Relaxed structures: R-3c Fe2O3(01-12) on P3121 GeO2(10-10)

1 cell of Fe2O3(01-12) on 1 of GeO2(10-10), with [2-1-10] along [1-210]; the film is strained by +4.7% and −1.3% in the plane and −1.2% along its normal. The learned potential PET-MAD placed the film on the substrate, for up to three pairs of terminations. DFT then relaxed up to 6 Å on each side of the interface, with the rest of the substrate held and the rest of the film rigid, and the same atoms of each slab alone.

The interface (24 Fe, 15 Ge and 66 O atoms), relaxed in r2SCAN+rVV10:
105
Lattice="4.9275 0 0 0 5.6507 0 0 0 56" pbc="T T F"
O 3.441 0.476 7.487
O 3.991 3.279 7.453
Ge 4.143 1.817 8.389
Ge 3.369 4.616 8.376
O 0.864 1.375 8.738
O 1.721 4.321 8.867
Ge 0.915 5.577 9.753
O 3.461 2.227 9.928
O 4.221 4.967 9.909
O 1.617 0.401 11.259
Ge 2.655 1.804 11.41
O 1.708 3.222 11.757
O 3.76 1.395 12.713
O 4.369 4.255 13.064
Ge 1.1 3.767 13.298
Ge 3.564 0 13.755
O 1.905 5.162 13.989
O 1.296 2.372 14.341
O 4.19 0.488 15.309
Ge 0.264 1.884 15.661
O 4.19 3.279 16.012
O 1.296 1.395 16.98
O 1.905 4.255 17.332
Ge 3.564 3.767 17.566
Ge 1.1 0 18.023
O 4.369 5.162 18.257
O 3.76 2.372 18.608
O 1.726 0.488 19.576
Ge 2.727 1.884 19.928
O 1.726 3.279 20.279
O 3.76 1.395 21.247
O 4.369 4.255 21.599
Ge 1.1 3.767 21.833
Ge 3.562 5.648 22.286
O 1.901 5.173 22.496
O 1.29 2.38 22.884
O 4.18 0.513 23.837
Ge 0.196 1.943 24.168
O 4.158 3.36 24.48
O 1.095 1.608 25.62
O 2.054 4.598 25.627
Ge 3.534 3.776 26.06
Ge 1.192 0.143 26.534
O 4.526 5.028 26.889
O 3.353 2.412 27.075
O 1.64 0.361 28.216
O 0.878 3.124 28.669
Fe 2.559 2.27 28.758
Fe 0.107 4.836 28.955
O 4.044 0.893 29.538
O 3.473 3.817 29.609
Fe 0.109 2.347 30.308
Fe 2.665 5.401 30.418
O 1.853 1.67 30.703
O 0.929 4.698 30.754
O 4.343 2.648 32.077
O 3.42 5.487 32.136
Fe 2.622 1.883 32.469
Fe 0.207 4.682 32.475
O 1.118 0.6 33.235
O 1.709 3.426 33.204
Fe 0.187 2.155 33.967
Fe 2.637 4.98 33.966
O 3.42 1.285 34.331
O 4.333 4.11 34.331
O 0.957 2.282 35.725
O 1.868 5.108 35.724
Fe 2.651 1.413 36.088
Fe 0.174 4.239 36.088
O 4.171 0.164 36.834
O 3.581 2.992 36.832
Fe 0.173 1.744 37.579
Fe 2.651 4.571 37.58
O 1.869 0.875 37.944
O 0.956 3.7 37.944
O 4.332 1.872 39.337
O 3.42 4.697 39.338
Fe 2.638 1.003 39.701
Fe 0.187 3.828 39.701
O 1.708 2.579 40.447
O 1.117 5.407 40.445
Fe 0.187 1.335 41.193
Fe 2.637 4.16 41.192
O 3.42 0.465 41.557
O 4.333 3.29 41.557
O 1.868 4.287 42.95
O 0.957 1.462 42.951
Fe 2.651 0.593 43.314
Fe 0.174 3.419 43.314
O 3.581 2.172 44.059
O 4.171 4.995 44.061
Fe 0.164 0.921 44.754
Fe 2.66 3.747 44.755
O 1.872 0.127 45.145
O 0.953 2.953 45.146
O 4.316 1.065 46.459
O 3.438 3.891 46.459
Fe 2.595 0.316 46.913
Fe 0.23 3.142 46.914
O 1.63 1.807 47.733
O 1.196 4.634 47.73
Fe 0.031 0.731 48.243
Fe 2.795 3.558 48.243
O 4.305 2.562 48.639
O 3.448 5.387 48.639

The strained slab of R-3c Fe2O3(01-12) alone (24 Fe and 36 O atoms), relaxed in r2SCAN+rVV10:
60
Lattice="4.9275 0 0 0 5.6507 0 0 0 33.6" pbc="T T F"
O 1.879 0.45 6.695
O 1.018 3.275 6.694
Fe 2.472 2.22 7.116
Fe 0.424 5.045 7.116
O 4.202 0.998 7.679
O 3.622 3.824 7.679
Fe 0.084 2.562 8.457
Fe 2.812 5.387 8.457
O 1.862 1.885 8.924
O 1.034 4.71 8.924
O 4.356 2.734 10.245
O 3.467 5.559 10.245
Fe 2.648 1.952 10.638
Fe 0.247 4.777 10.637
O 1.157 0.678 11.388
O 1.739 3.503 11.388
Fe 0.223 2.238 12.114
Fe 2.673 5.062 12.113
O 3.456 1.367 12.478
O 4.368 4.192 12.478
O 0.992 2.364 13.872
O 1.904 5.19 13.871
Fe 2.686 1.495 14.235
Fe 0.21 4.321 14.235
O 4.207 0.246 14.982
O 3.617 3.074 14.979
Fe 0.209 1.827 15.726
Fe 2.687 4.653 15.727
O 1.905 0.957 16.091
O 0.992 3.782 16.091
O 4.368 1.954 17.484
O 3.456 4.779 17.485
Fe 2.674 1.085 17.848
Fe 0.223 3.91 17.848
O 1.743 2.662 18.595
O 1.153 5.489 18.593
Fe 0.223 1.417 19.34
Fe 2.673 4.242 19.339
O 3.456 0.547 19.704
O 4.368 3.372 19.704
O 0.992 1.544 21.098
O 1.904 4.37 21.097
Fe 2.686 0.675 21.461
Fe 0.21 3.501 21.461
O 3.617 2.254 22.206
O 4.207 5.077 22.208
Fe 0.199 1.004 22.901
Fe 2.696 3.829 22.902
O 1.908 0.209 23.292
O 0.989 3.035 23.293
O 4.351 1.147 24.606
O 3.474 3.974 24.606
Fe 2.631 0.399 25.061
Fe 0.265 3.224 25.061
O 1.665 1.89 25.88
O 1.232 4.716 25.877
Fe 0.067 0.813 26.39
Fe 2.831 3.64 26.39
O 4.341 2.644 26.786
O 3.483 5.47 26.787

The interface (24 Fe, 15 Ge and 66 O atoms), relaxed in r2SCAN+rVV10:
105
Lattice="4.9275 0 0 0 5.6507 0 0 0 56" pbc="T T F"
O 1.282 1.756 7.313
O 1.879 4.441 7.718
Ge 1.12 0.377 8.194
Ge 3.36 4.082 8.455
O 4.401 5.41 8.567
O 3.791 2.586 9.147
O 1.827 0.457 9.871
Ge 2.71 1.862 10.365
O 1.727 3.269 10.73
O 3.753 1.383 11.675
O 4.374 4.265 12.032
Ge 1.099 3.767 12.28
Ge 3.564 0 12.73
O 1.905 5.162 12.965
O 1.296 2.372 13.316
O 4.19 0.488 14.284
Ge 0.264 1.884 14.636
O 4.19 3.279 14.987
O 1.296 1.395 15.955
O 1.905 4.255 16.307
Ge 3.564 3.767 16.541
Ge 1.1 0 16.998
O 4.369 5.162 17.232
O 3.76 2.372 17.584
O 1.726 0.488 18.551
Ge 2.727 1.884 18.903
O 1.726 3.279 19.255
O 3.76 1.395 20.222
O 4.369 4.255 20.574
Ge 1.1 3.767 20.808
Ge 3.564 0 21.265
O 1.905 5.162 21.499
O 1.296 2.372 21.851
O 4.174 0.517 22.813
Ge 0.216 1.935 23.152
O 4.139 3.357 23.359
O 1.119 1.523 24.584
O 1.823 4.437 24.59
Ge 3.461 3.901 24.862
Ge 0.994 0.019 25.499
O 4.253 5.24 25.649
O 3.45 2.502 25.893
O 1.746 0.509 27.026
Ge 2.262 2.241 27.13
O 0.921 3.287 27.264
O 3.203 2.083 28.616
O 4.037 4.908 28.743
Fe 4.845 3.189 28.914
Fe 2.404 0.054 29.066
O 0.879 1.442 29.675
O 1.441 4.241 29.802
Fe 2.328 2.644 30.537
Fe 4.858 5.609 30.477
O 3.106 0.662 30.875
O 4.045 3.401 30.873
O 0.634 5.384 32.244
O 1.564 2.537 32.267
Fe 2.349 0.503 32.642
Fe 4.776 3.341 32.599
O 3.861 1.781 33.371
O 3.267 4.606 33.359
Fe 4.789 0.226 34.112
Fe 2.339 3.051 34.113
O 1.557 1.096 34.476
O 0.645 3.921 34.477
O 4.021 0.099 35.869
O 3.109 2.924 35.871
Fe 2.327 0.968 36.234
Fe 4.803 3.793 36.234
O 0.806 2.214 36.978
O 1.396 5.042 36.98
Fe 4.803 0.635 37.726
Fe 2.326 3.462 37.725
O 3.109 1.506 38.09
O 4.021 4.331 38.09
O 0.645 0.509 39.484
O 1.557 3.334 39.483
Fe 2.339 1.378 39.847
Fe 4.79 4.203 39.847
O 3.86 2.627 40.593
O 3.269 5.45 40.591
Fe 4.789 1.046 41.338
Fe 2.339 3.871 41.339
O 1.557 1.916 41.703
O 0.645 4.741 41.703
O 4.021 0.919 43.096
O 3.109 3.744 43.097
Fe 2.327 1.788 43.46
Fe 4.803 4.613 43.46
O 1.396 0.211 44.206
O 0.806 3.034 44.204
Fe 4.812 1.459 44.901
Fe 2.316 4.285 44.9
O 3.105 2.253 45.292
O 4.024 5.079 45.29
O 0.663 1.315 46.605
O 1.54 4.141 46.604
Fe 2.382 2.064 47.06
Fe 4.747 4.89 47.059
O 3.349 0.572 47.876
O 3.782 3.399 47.879
Fe 0.02 1.649 48.389
Fe 2.183 4.475 48.389
O 1.53 2.644 48.785
O 0.672 5.469 48.785
